Relaxed structures from a DFT study of Sn on Si's site at the single Shockley stacking fault (4,2) on (0001) in SiC (P63mc)

They can include metastable forms and reference structures, such as a clean host or a free molecule. Learned potentials proposed many of the starting structures, and made any amorphous part.

A guest at one site (C144Si143Sn), relaxed in r2SCAN:
288
Lattice="9.2357 -5.3322 0 0 10.6644 0 -1.5393 -0.8887 30.214" pbc="T T T"
Si 4.618 -2.667 0.008
Si 7.696 -2.666 0.007
Si 0.001 -0.001 0.007
Si 3.079 -0.001 0.007
Si 6.157 0 0.008
Si 1.54 2.666 0.007
Si 4.619 2.666 0.007
Si 7.698 2.666 0.008
Si 0 5.331 0.008
Si 3.079 5.331 0.008
Si 6.158 5.332 0.008
Si 1.54 7.997 0.007
C 4.618 -2.666 1.899
C 7.697 -2.666 1.899
C 0.001 0 1.899
C 3.079 0 1.899
C 6.157 0 1.899
C 1.54 2.666 1.899
C 4.619 2.666 1.899
C 7.697 2.666 1.899
C 0 5.331 1.899
C 3.079 5.331 1.899
C 6.158 5.332 1.899
C 1.54 7.998 1.899
Si 6.158 -3.555 2.523
Si 1.54 -0.889 2.523
Si 4.618 -0.889 2.523
Si 7.697 -0.889 2.523
Si 0 1.777 2.522
Si 3.079 1.777 2.523
Si 6.158 1.777 2.523
Si 1.54 4.443 2.523
Si 4.619 4.443 2.523
Si 7.697 4.443 2.523
Si 0.001 7.109 2.523
Si 3.079 7.109 2.523
C 6.158 -3.555 4.409
C 1.54 -0.889 4.409
C 4.618 -0.889 4.409
C 7.697 -0.889 4.409
C 0 1.777 4.409
C 3.079 1.777 4.409
C 6.158 1.777 4.409
C 1.54 4.443 4.409
C 4.618 4.443 4.409
C 7.697 4.443 4.409
C 0.001 7.109 4.409
C 3.079 7.109 4.409
Si 7.697 -4.444 5.035
Si 3.079 -1.778 5.035
Si 6.158 -1.778 5.035
Si 1.54 0.888 5.034
Si 4.618 0.888 5.035
Si 7.697 0.888 5.035
Si 0 3.554 5.035
Si 3.079 3.554 5.035
Si 6.158 3.554 5.035
Si 1.54 6.221 5.035
Si 4.618 6.221 5.035
Si 0.001 8.887 5.035
C 7.697 -4.444 6.921
C 3.079 -1.778 6.921
C 6.158 -1.778 6.921
C 1.54 0.888 6.921
C 4.618 0.888 6.921
C 7.697 0.888 6.921
C 0 3.554 6.921
C 3.079 3.554 6.921
C 6.158 3.554 6.921
C 1.54 6.221 6.921
C 4.618 6.221 6.921
C 0 8.887 6.921
Si 4.618 -2.666 7.551
Si 7.697 -2.667 7.551
Si 0 0 7.551
Si 3.079 0 7.551
Si 6.158 0 7.551
Si 1.54 2.666 7.551
Si 4.618 2.666 7.551
Si 7.697 2.666 7.551
Si 0 5.332 7.551
Si 3.079 5.332 7.551
Si 6.158 5.332 7.551
Si 1.54 7.998 7.551
C 4.618 -2.666 9.443
C 7.697 -2.667 9.443
C 0 0 9.443
C 3.079 0 9.443
C 6.158 0 9.442
C 1.54 2.665 9.443
C 4.619 2.666 9.443
C 7.697 2.666 9.443
C 0 5.331 9.443
C 3.079 5.332 9.442
C 6.158 5.332 9.443
C 1.539 7.998 9.443
Si 7.697 -4.444 10.067
Si 3.078 -1.778 10.067
Si 6.158 -1.778 10.066
Si 1.54 0.888 10.067
Si 4.618 0.888 10.066
Si 7.697 0.889 10.066
Si 0 3.554 10.067
Si 3.079 3.554 10.066
Si 6.158 3.555 10.067
Si 1.54 6.221 10.066
Si 4.618 6.22 10.066
Si 0 8.887 10.067
C 7.697 -4.444 11.954
C 3.078 -1.778 11.954
C 6.158 -1.778 11.951
C 1.539 0.888 11.954
C 4.618 0.888 11.951
C 7.697 0.889 11.951
C 0 3.554 11.954
C 3.078 3.554 11.951
C 6.158 3.555 11.954
C 1.54 6.221 11.951
C 4.619 6.22 11.951
C 0 8.887 11.954
Si 6.157 -3.555 12.578
Si 1.539 -0.889 12.582
Si 4.619 -0.89 12.577
Si 7.697 -0.888 12.577
Si 0 1.776 12.582
Si 3.079 1.777 12.578
Si 6.156 1.776 12.577
Si 1.539 4.444 12.577
Si 4.617 4.442 12.577
Si 7.698 4.444 12.582
Si 0 7.109 12.578
Si 3.08 7.109 12.577
C 6.158 -3.555 14.465
C 1.54 -0.889 14.471
C 4.621 -0.892 14.462
C 7.697 -0.886 14.462
C 0 1.777 14.471
C 3.079 1.777 14.465
C 6.154 1.775 14.462
C 1.539 4.447 14.462
C 4.615 4.441 14.462
C 7.697 4.443 14.471
C 0 7.109 14.465
C 3.082 7.108 14.462
Si 4.619 -2.667 15.093
Si 7.696 -2.66 15.087
Si 0 -0.001 15.105
Si 3.085 -0.003 15.087
Si 6.158 -0.001 15.09
Si 1.541 2.672 15.087
Si 4.617 2.665 15.093
Si 7.692 2.662 15.087
Si 0 5.333 15.093
Si 3.079 5.332 15.09
Si 6.152 5.329 15.087
Si 1.545 7.994 15.087
C 4.618 -2.667 16.983
C 7.693 -2.654 16.968
C 0.001 -0.001 17.009
C 3.092 -0.004 16.968
C 6.158 -0.001 16.977
C 1.543 2.678 16.968
C 4.619 2.665 16.983
C 7.687 2.656 16.968
C 0 5.331 16.983
C 3.079 5.331 16.977
C 6.145 5.328 16.968
C 1.549 7.988 16.968
Si 7.665 -4.426 17.588
Si 3.078 -1.778 17.611
Si 6.153 -1.772 17.615
Si 1.572 0.906 17.588
Si 4.626 0.889 17.615
Si 7.694 0.881 17.615
Si 0 3.553 17.611
Si 3.084 3.56 17.615
Si 6.159 3.555 17.611
Si 1.543 6.213 17.614
Si 4.611 6.221 17.615
Si 0.001 8.849 17.588
C 7.533 -4.35 19.448
C 1.703 0.982 19.448
C 0.001 8.697 19.448
C 3.071 -1.774 19.51
C 6.135 -1.756 19.512
C 4.649 0.896 19.512
C 7.689 0.858 19.512
C 0.001 3.545 19.51
C 3.101 3.576 19.512
C 6.165 3.558 19.51
C 1.548 6.19 19.512
C 4.588 6.228 19.512
Si 4.611 -2.663 20.138
Si 7.666 -2.634 20.134
Sn 0 -0.001 20.148
Si 3.123 0.009 20.134
Si 6.158 -0.001 20.142
Si 7.684 2.622 20.134
Si 1.571 2.698 20.134
Si 4.626 2.67 20.138
Si 0 5.323 20.138
Si 3.079 5.331 20.142
Si 6.114 5.341 20.134
Si 1.553 7.954 20.134
C 4.617 -2.666 22.03
C 7.697 -2.668 22.031
C 3.078 -0.001 22.031
C 6.158 -0.001 22.032
C 1.54 2.664 22.031
C 4.619 2.666 22.03
C 7.698 2.666 22.031
C 0.001 5.33 22.03
C 3.079 5.331 22.032
C 6.159 5.332 22.031
C 1.539 7.998 22.031
C 0.001 -0.001 22.237
Si 6.157 -3.555 22.666
Si 1.557 -0.899 22.711
Si 4.619 -0.889 22.666
Si 7.696 -0.889 22.666
Si 0.001 1.796 22.711
Si 3.08 1.777 22.666
Si 6.157 1.776 22.666
Si 1.541 4.443 22.666
Si 4.617 4.443 22.666
Si 7.68 4.433 22.711
Si 0.001 7.108 22.666
Si 3.079 7.108 22.666
C 6.159 -3.557 24.563
C 1.555 -0.898 24.593
C 4.62 -0.89 24.561
C 7.696 -0.888 24.561
C 0.001 1.794 24.593
C 3.077 1.776 24.563
C 6.156 1.775 24.561
C 1.54 4.444 24.561
C 4.617 4.442 24.561
C 7.682 4.434 24.593
C 0.001 7.111 24.563
C 3.08 7.108 24.561
Si 4.619 -2.667 25.187
Si 7.694 -2.661 25.198
Si 0.001 -0.001 25.193
Si 3.086 -0.001 25.199
Si 6.158 -0.001 25.187
Si 1.543 2.671 25.199
Si 4.618 2.665 25.187
Si 7.693 2.66 25.198
Si 0.001 5.332 25.187
Si 3.079 5.331 25.187
Si 6.151 5.331 25.199
Si 1.543 7.992 25.199
C 4.617 -2.666 27.076
C 7.693 -2.665 27.083
C 0.001 -0.001 27.08
C 3.083 0.001 27.083
C 6.158 -0.001 27.075
C 1.543 2.668 27.083
C 4.619 2.666 27.076
C 7.697 2.661 27.083
C 0.001 5.33 27.076
C 3.079 5.332 27.075
C 6.154 5.333 27.083
C 1.54 7.994 27.083
Si 7.696 -4.444 27.705
Si 3.079 -1.778 27.705
Si 6.155 -1.777 27.705
Si 1.541 0.889 27.705
Si 4.62 0.889 27.705
Si 7.697 0.886 27.705
Si 0 3.554 27.705
Si 3.081 3.555 27.705
Si 6.157 3.554 27.705
Si 1.54 6.218 27.705
Si 4.616 6.222 27.705
Si 0 8.885 27.705
C 7.696 -4.444 29.591
C 3.079 -1.778 29.591
C 6.156 -1.777 29.591
C 1.54 0.888 29.591
C 4.62 0.889 29.591
C 7.697 0.887 29.591
C 0.001 3.554 29.591
C 3.08 3.555 29.591
C 6.158 3.554 29.591
C 1.54 6.219 29.591
C 4.617 6.221 29.591
C 0.001 8.886 29.591

A guest at one site (C144Si143Sn), relaxed in r2SCAN:
288
Lattice="9.2357 -5.3322 0 0 10.6644 0 -1.5393 -0.8887 30.214" pbc="T T T"
C 3.079 -0.189 1.825
C 1.376 2.76 1.825
C 4.781 2.76 1.825
C 4.626 -2.697 1.889
C 7.666 -2.658 1.889
C 0.008 0.004 1.887
C 6.149 0.004 1.887
C 7.727 2.674 1.889
C 3.079 5.323 1.887
C -0.022 5.354 1.889
C 6.179 5.354 1.889
C 1.531 7.968 1.889
Si 6.157 -3.555 2.52
Si 1.526 -0.932 2.512
Si 4.631 -0.932 2.512
Si 7.689 -0.885 2.515
Si -0.044 1.787 2.512
Sn 3.079 1.777 2.528
Si 6.201 1.787 2.512
Si 7.704 4.448 2.515
Si 1.509 4.476 2.512
Si 4.648 4.476 2.512
Si 0 7.109 2.52
Si 3.079 7.101 2.515
C 6.157 -3.555 4.412
C 1.539 -0.888 4.409
C 4.618 -0.888 4.409
C 7.696 -0.888 4.408
C 0.001 1.777 4.409
C 6.156 1.777 4.409
C 1.54 4.443 4.409
C 4.617 4.443 4.409
C 7.697 4.444 4.408
C 0 7.109 4.412
C 3.079 7.108 4.408
C 3.079 1.777 4.618
Si 7.696 -4.445 5.04
Si 3.079 -1.778 5.038
Si 6.158 -1.778 5.04
Si 7.697 0.888 5.04
Si 0 3.555 5.038
Si 6.158 3.555 5.038
Si 1.54 6.222 5.04
Si 4.618 6.222 5.04
Si -0.001 8.886 5.04
Si 1.522 0.879 5.085
Si 4.635 0.879 5.085
Si 3.079 3.574 5.085
C 7.695 -4.446 6.93
C 3.079 -1.777 6.928
C 6.159 -1.778 6.93
C 7.698 0.887 6.93
C 0.001 3.554 6.928
C 6.156 3.554 6.928
C 1.54 6.223 6.93
C 4.617 6.223 6.93
C -0.002 8.887 6.93
C 1.524 0.88 6.961
C 4.633 0.88 6.961
C 3.079 3.572 6.961
Si 4.619 -2.665 7.561
Si 7.697 -2.668 7.561
Si -0.009 -0.005 7.577
Si 3.079 -0.003 7.572
Si 6.166 -0.005 7.577
Si 1.537 2.667 7.572
Si 4.62 2.667 7.572
Si 7.696 2.664 7.561
Si 0.002 5.332 7.561
Si 3.079 5.343 7.577
Si 6.155 5.332 7.561
Si 1.538 8 7.561
C 4.619 -2.665 9.455
C 7.697 -2.668 9.455
C -0.006 -0.003 9.465
C 3.078 -0.001 9.462
C 6.163 -0.003 9.465
C 1.538 2.666 9.462
C 4.619 2.666 9.462
C 7.696 2.665 9.455
C 0.002 5.332 9.455
C 3.078 5.338 9.465
C 6.155 5.332 9.455
C 1.538 8 9.455
Si 7.694 -4.444 10.083
Si 3.078 -1.778 10.082
Si 6.159 -1.779 10.083
Si 1.537 0.887 10.083
Si 4.62 0.887 10.083
Si 7.699 0.888 10.083
Si -0.001 3.555 10.082
Si 3.078 3.557 10.083
Si 6.158 3.555 10.082
Si 1.538 6.223 10.083
Si 4.618 6.223 10.083
Si -0.002 8.885 10.083
C 7.695 -4.443 11.97
C 3.078 -1.778 11.968
C 6.157 -1.779 11.97
C 1.539 0.888 11.969
C 4.618 0.888 11.969
C 7.697 0.889 11.97
C -0.001 3.555 11.968
C 3.078 3.555 11.969
C 6.158 3.555 11.968
C 1.538 6.222 11.97
C 4.619 6.222 11.97
C 0 8.886 11.97
Si 6.157 -3.555 12.597
Si 1.539 -0.889 12.595
Si 4.618 -0.889 12.595
Si 7.696 -0.889 12.595
Si -0.001 1.777 12.595
Si 3.078 1.777 12.595
Si 6.157 1.777 12.595
Si 1.539 4.444 12.595
Si 4.618 4.444 12.595
Si 7.696 4.443 12.595
Si 0 7.109 12.597
Si 3.078 7.109 12.595
C 6.157 -3.555 14.483
C 1.539 -0.889 14.482
C 4.618 -0.889 14.482
C 7.696 -0.889 14.482
C 0 1.777 14.482
C 3.078 1.777 14.482
C 6.157 1.777 14.482
C 1.539 4.443 14.482
C 4.618 4.443 14.482
C 7.696 4.443 14.482
C 0 7.109 14.483
C 3.078 7.109 14.482
Si 4.618 -2.666 15.107
Si 7.696 -2.666 15.107
Si 0 0 15.107
Si 3.078 0 15.107
Si 6.157 0 15.107
Si 1.539 2.666 15.107
Si 4.618 2.666 15.107
Si 7.696 2.666 15.107
Si 0 5.332 15.107
Si 3.078 5.332 15.107
Si 6.157 5.332 15.107
Si 1.539 7.998 15.107
C 4.618 -2.666 16.993
C 7.696 -2.666 16.993
C 0 0 16.993
C 3.078 0 16.993
C 6.157 0 16.993
C 1.539 2.666 16.993
C 4.618 2.666 16.993
C 7.696 2.666 16.993
C 0 5.332 16.993
C 3.078 5.332 16.993
C 6.157 5.332 16.993
C 1.539 7.998 16.993
Si 7.696 -4.444 17.623
Si 3.078 -1.777 17.624
Si 6.157 -1.778 17.623
Si 1.539 0.889 17.623
Si 4.618 0.889 17.623
Si 7.696 0.889 17.623
Si 0 3.555 17.624
Si 3.078 3.555 17.623
Si 6.157 3.555 17.623
Si 1.539 6.221 17.623
Si 4.618 6.221 17.623
Si 0 8.887 17.623
C 7.696 -4.444 19.515
C 3.078 -1.777 19.515
C 6.157 -1.778 19.515
C 1.539 0.889 19.515
C 4.618 0.888 19.515
C 7.696 0.888 19.515
C 0 3.555 19.515
C 3.078 3.555 19.515
C 6.157 3.554 19.515
C 1.539 6.221 19.515
C 4.618 6.221 19.515
C 0 8.887 19.515
Si 4.618 -2.666 20.138
Si 7.697 -2.666 20.138
Si 0 0 20.139
Si 3.078 0 20.139
Si 6.157 0 20.138
Si 1.539 2.666 20.139
Si 4.617 2.666 20.138
Si 7.696 2.666 20.138
Si 0 5.332 20.138
Si 3.078 5.332 20.138
Si 6.157 5.332 20.138
Si 1.539 7.998 20.138
C 4.618 -2.666 22.024
C 7.697 -2.667 22.024
C 0 0 22.025
C 3.078 0 22.025
C 6.157 -0.001 22.024
C 1.539 2.666 22.025
C 4.617 2.666 22.024
C 7.696 2.666 22.024
C 0 5.332 22.024
C 3.078 5.332 22.024
C 6.157 5.332 22.024
C 1.539 7.999 22.024
Si 6.157 -3.555 22.654
Si 1.539 -0.889 22.656
Si 4.617 -0.889 22.655
Si 7.697 -0.889 22.654
Si 0 1.777 22.656
Si 3.078 1.777 22.656
Si 6.157 1.777 22.654
Si 1.539 4.443 22.655
Si 4.617 4.443 22.654
Si 7.697 4.443 22.655
Si 0 7.11 22.654
Si 3.078 7.11 22.654
C 6.158 -3.556 24.545
C 1.539 -0.889 24.548
C 4.617 -0.889 24.548
C 7.697 -0.889 24.545
C 0 1.777 24.548
C 3.078 1.777 24.548
C 6.156 1.776 24.545
C 1.539 4.443 24.548
C 4.617 4.443 24.545
C 7.697 4.443 24.548
C 0 7.11 24.545
C 3.079 7.11 24.545
Si 4.619 -2.667 25.169
Si 7.696 -2.666 25.17
Si 0.001 0 25.173
Si 3.078 0 25.173
Si 6.158 -0.001 25.169
Si 1.539 2.665 25.173
Si 4.618 2.666 25.17
Si 7.695 2.665 25.169
Si 0 5.333 25.169
Si 3.078 5.333 25.169
Si 6.156 5.331 25.169
Si 1.539 7.998 25.17
C 4.621 -2.668 27.054
C 7.696 -2.666 27.057
C 0 0 27.062
C 3.078 0 27.062
C 6.16 -0.003 27.054
C 1.539 2.666 27.062
C 4.618 2.666 27.057
C 7.693 2.664 27.054
C 0 5.336 27.054
C 3.078 5.336 27.054
C 6.154 5.33 27.054
C 1.539 7.998 27.057
Si 7.69 -4.446 27.679
Si 3.083 -1.782 27.679
Si 6.158 -1.778 27.684
Si 1.539 0.888 27.696
Si 4.624 0.886 27.679
Si 7.696 0.888 27.682
Si -0.001 3.561 27.679
Si 3.079 3.561 27.679
Si 6.156 3.554 27.684
Si 1.539 6.222 27.684
Si 4.618 6.221 27.682
Si -0.005 8.883 27.679
C 7.684 -4.447 29.56
C 3.088 -1.787 29.56
C 6.157 -1.778 29.574
C 1.539 0.888 29.601
C 4.631 0.885 29.56
C 7.696 0.888 29.569
C -0.003 3.567 29.56
C 3.082 3.567 29.56
C 6.157 3.555 29.574
C 1.539 6.22 29.574
C 4.618 6.221 29.569
C -0.009 8.877 29.56
Si 6.15 -3.554 30.206
Si -1.538 -0.888 30.202
Si 1.539 -0.926 30.18
Si 4.617 -0.888 30.202
Si 7.692 -0.883 30.206
Si -0.032 1.795 30.18
Si 3.11 1.795 30.18
Si 6.164 1.778 30.206
Si 1.539 4.442 30.202
Si 4.622 4.449 30.206
Si -0.003 7.102 30.206
Si 3.081 7.102 30.206

A guest at one site (C144Si143Sn), relaxed in r2SCAN:
288
Lattice="9.2357 -5.3322 0 0 10.6644 0 -1.5393 -0.8887 30.214" pbc="T T T"
Si 4.629 -2.672 -0.001
Sn 0.001 0 0.004
Si 6.158 0 -0.002
Si 4.608 2.66 -0.001
Si 0 5.345 -0.001
Si 3.079 5.333 -0.002
C 4.621 -2.667 1.896
C 7.701 -2.665 1.895
C 3.078 -0.004 1.895
C 6.158 0 1.897
C 1.535 2.668 1.895
C 4.615 2.665 1.896
C 7.694 2.67 1.895
C 0.001 5.336 1.896
C 3.079 5.333 1.897
C 6.159 5.328 1.895
C 1.543 8.002 1.895
C 0 0 2.099
Si 6.161 -3.556 2.52
Si 4.62 -0.891 2.524
Si 7.698 -0.885 2.524
Si 3.076 1.776 2.52
Si 6.155 1.777 2.524
Si 1.539 4.447 2.524
Si 4.616 4.441 2.524
Si 0.001 7.113 2.52
Si 3.082 7.11 2.524
Si 1.557 -0.898 2.572
Si 0 1.797 2.572
Si 7.68 4.434 2.572
C 6.16 -3.556 4.412
C 1.554 -0.897 4.448
C 4.62 -0.891 4.414
C 7.698 -0.886 4.414
C 0 1.794 4.448
C 3.077 1.776 4.412
C 6.155 1.777 4.414
C 1.539 4.447 4.415
C 4.617 4.442 4.414
C 7.682 4.435 4.448
C 0 7.113 4.412
C 3.082 7.11 4.415
Si 6.16 -1.777 5.04
Si 4.617 0.887 5.04
Si 7.696 0.891 5.04
Si 3.077 3.555 5.04
Si 1.541 6.224 5.04
Si 4.62 6.219 5.04
Si 7.695 -4.442 5.053
Si 3.088 -1.782 5.057
Si 1.542 0.89 5.053
Si 6.148 3.55 5.057
Si 0.001 3.566 5.057
Si 0.001 8.885 5.053
C 7.696 -4.442 6.938
C 3.085 -1.78 6.94
C 6.159 -1.778 6.929
C 1.541 0.89 6.938
C 4.617 0.888 6.929
C 7.697 0.891 6.929
C 0.001 3.562 6.94
C 3.078 3.555 6.929
C 6.152 3.552 6.94
C 1.54 6.223 6.929
C 4.62 6.22 6.929
C 0.001 8.886 6.938
Si 4.622 -2.668 7.565
Si 7.697 -2.664 7.565
Si 0.001 0 7.565
Si 3.081 -0.001 7.565
Si 6.158 0 7.56
Si 1.539 2.668 7.565
Si 4.615 2.664 7.565
Si 7.695 2.666 7.565
Si 0.001 5.337 7.565
Si 3.079 5.333 7.56
Si 6.156 5.331 7.565
Si 1.542 7.998 7.565
C 4.62 -2.667 9.456
C 7.697 -2.665 9.456
C 0.001 0 9.457
C 3.08 0 9.456
C 6.158 0 9.453
C 1.54 2.667 9.456
C 4.616 2.665 9.456
C 7.696 2.666 9.456
C 0.001 5.335 9.456
C 3.079 5.333 9.453
C 6.157 5.332 9.456
C 1.541 7.999 9.456
Si 7.697 -4.443 10.08
Si 3.08 -1.778 10.079
Si 6.158 -1.777 10.08
Si 1.54 0.889 10.08
Si 4.618 0.889 10.08
Si 7.696 0.889 10.08
Si 0.001 3.557 10.079
Si 3.079 3.556 10.08
Si 6.156 3.555 10.079
Si 1.54 6.222 10.08
Si 4.618 6.221 10.08
Si 0.001 8.887 10.08
C 7.697 -4.443 11.966
C 3.079 -1.777 11.966
C 6.158 -1.777 11.966
C 1.54 0.889 11.966
C 4.619 0.889 11.966
C 7.697 0.889 11.966
C 0 3.556 11.966
C 3.079 3.556 11.966
C 6.157 3.555 11.966
C 1.54 6.221 11.966
C 4.618 6.221 11.966
C 0 8.887 11.966
Si 6.157 -3.554 12.592
Si 1.54 -0.888 12.591
Si 4.618 -0.888 12.592
Si 7.697 -0.888 12.592
Si 0 1.778 12.591
Si 3.079 1.778 12.592
Si 6.157 1.778 12.592
Si 1.54 4.444 12.592
Si 4.618 4.444 12.592
Si 7.697 4.444 12.592
Si 0 7.11 12.592
Si 3.079 7.11 12.592
C 6.158 -3.554 14.478
C 1.54 -0.888 14.478
C 4.618 -0.888 14.479
C 7.697 -0.888 14.479
C 0 1.778 14.478
C 3.079 1.778 14.478
C 6.158 1.778 14.479
C 1.54 4.444 14.479
C 4.618 4.444 14.479
C 7.697 4.444 14.478
C 0 7.11 14.478
C 3.079 7.11 14.479
Si 4.618 -2.666 15.104
Si 7.697 -2.666 15.104
Si 0 0.001 15.104
Si 3.079 0.001 15.104
Si 6.158 0.001 15.104
Si 1.54 2.667 15.104
Si 4.618 2.667 15.104
Si 7.697 2.667 15.104
Si 0 5.333 15.104
Si 3.079 5.333 15.104
Si 6.158 5.333 15.104
Si 1.54 7.999 15.104
C 4.618 -2.666 16.99
C 7.697 -2.666 16.99
C 0 0.001 16.99
C 3.079 0.001 16.99
C 6.158 0.001 16.99
C 1.54 2.667 16.99
C 4.618 2.667 16.99
C 7.697 2.667 16.99
C 0 5.333 16.99
C 3.079 5.333 16.99
C 6.158 5.333 16.99
C 1.54 7.999 16.99
Si 7.697 -4.443 17.62
Si 3.079 -1.777 17.62
Si 6.158 -1.777 17.62
Si 1.54 0.889 17.62
Si 4.618 0.889 17.62
Si 7.697 0.889 17.62
Si 0 3.555 17.62
Si 3.079 3.555 17.62
Si 6.157 3.555 17.62
Si 1.54 6.222 17.62
Si 4.618 6.221 17.62
Si 0 8.888 17.62
C 7.697 -4.443 19.512
C 3.079 -1.777 19.512
C 6.158 -1.777 19.512
C 1.54 0.889 19.512
C 4.618 0.889 19.512
C 7.697 0.889 19.512
C 0 3.556 19.512
C 3.079 3.555 19.512
C 6.157 3.555 19.512
C 1.54 6.222 19.512
C 4.618 6.221 19.512
C 0 8.888 19.512
Si 4.619 -2.665 20.135
Si 7.697 -2.665 20.136
Si 0 0.001 20.136
Si 3.079 0 20.135
Si 6.157 0.001 20.135
Si 1.539 2.667 20.135
Si 4.618 2.667 20.136
Si 7.697 2.667 20.136
Si 0.001 5.333 20.135
Si 3.079 5.332 20.135
Si 6.158 5.333 20.136
Si 1.54 7.999 20.136
C 4.619 -2.665 22.02
C 7.697 -2.664 22.022
C 0 0 22.022
C 3.079 -0.001 22.02
C 6.156 0.001 22.02
C 1.538 2.667 22.02
C 4.617 2.666 22.022
C 7.697 2.667 22.022
C 0.001 5.334 22.02
C 3.079 5.332 22.02
C 6.158 5.333 22.022
C 1.541 7.998 22.022
Si 7.697 -0.885 22.65
Si 3.076 1.776 22.65
Si 3.082 7.108 22.65
Si 6.158 -3.554 22.652
Si 1.54 -0.888 22.652
Si 4.618 -0.888 22.653
Si 0 1.778 22.652
Si 6.157 1.778 22.652
Si 1.54 4.444 22.653
Si 4.618 4.444 22.652
Si 7.697 4.444 22.653
Si 0.001 7.11 22.652
C 6.159 -3.554 24.544
C 1.539 -0.89 24.544
C 4.618 -0.888 24.548
C 7.697 -0.88 24.539
C -0.001 1.779 24.544
C 3.072 1.774 24.539
C 6.156 1.779 24.544
C 1.54 4.444 24.548
C 4.619 4.442 24.544
C 7.697 4.444 24.546
C 0.002 7.111 24.544
C 3.086 7.106 24.539
Si 4.621 -2.667 25.171
Si 7.697 -2.654 25.159
Si 0 0 25.17
Si 3.076 -0.002 25.171
Si 6.157 0.004 25.171
Si 1.536 2.665 25.171
Si 4.608 2.661 25.159
Si 7.697 2.667 25.17
Si 0.001 5.336 25.171
Si 3.082 5.331 25.171
Si 6.158 5.333 25.17
Si 1.55 7.993 25.159
C 7.697 -2.641 27.035
C 4.597 2.654 27.035
C 1.561 7.987 27.035
C 4.625 -2.668 27.06
C -0.001 -0.001 27.061
C 3.074 -0.005 27.06
C 6.156 0.007 27.06
C 1.533 2.665 27.06
C 7.697 2.669 27.061
C 0.002 5.34 27.06
C 3.084 5.328 27.06
C 6.159 5.332 27.061
Si 7.697 -4.408 27.657
Si 3.087 -1.782 27.685
Si 6.158 -1.767 27.685
Si 1.536 0.887 27.691
Si 4.609 0.885 27.685
Si 7.697 0.893 27.691
Si 3.071 3.55 27.685
Si 6.127 3.538 27.657
Si 0 3.565 27.685
Si 1.548 6.217 27.685
Si 4.622 6.219 27.691
Si 0.031 8.87 27.657
C 7.697 -4.255 29.512
C 5.995 3.461 29.511
C 0.163 8.793 29.511
C 3.11 -1.788 29.577
C 6.152 -1.745 29.577
C 1.53 0.884 29.582
C 4.593 0.868 29.577
C 7.697 0.9 29.582
C 3.048 3.544 29.577
C 0.006 3.587 29.577
C 1.565 6.2 29.577
C 4.628 6.216 29.582
Si 6.149 -3.509 30.207
Si 1.584 -0.904 30.207
Si 6.122 1.747 30.207
Si 0.009 1.823 30.207
Si 4.574 4.429 30.207
Si 0.036 7.08 30.207
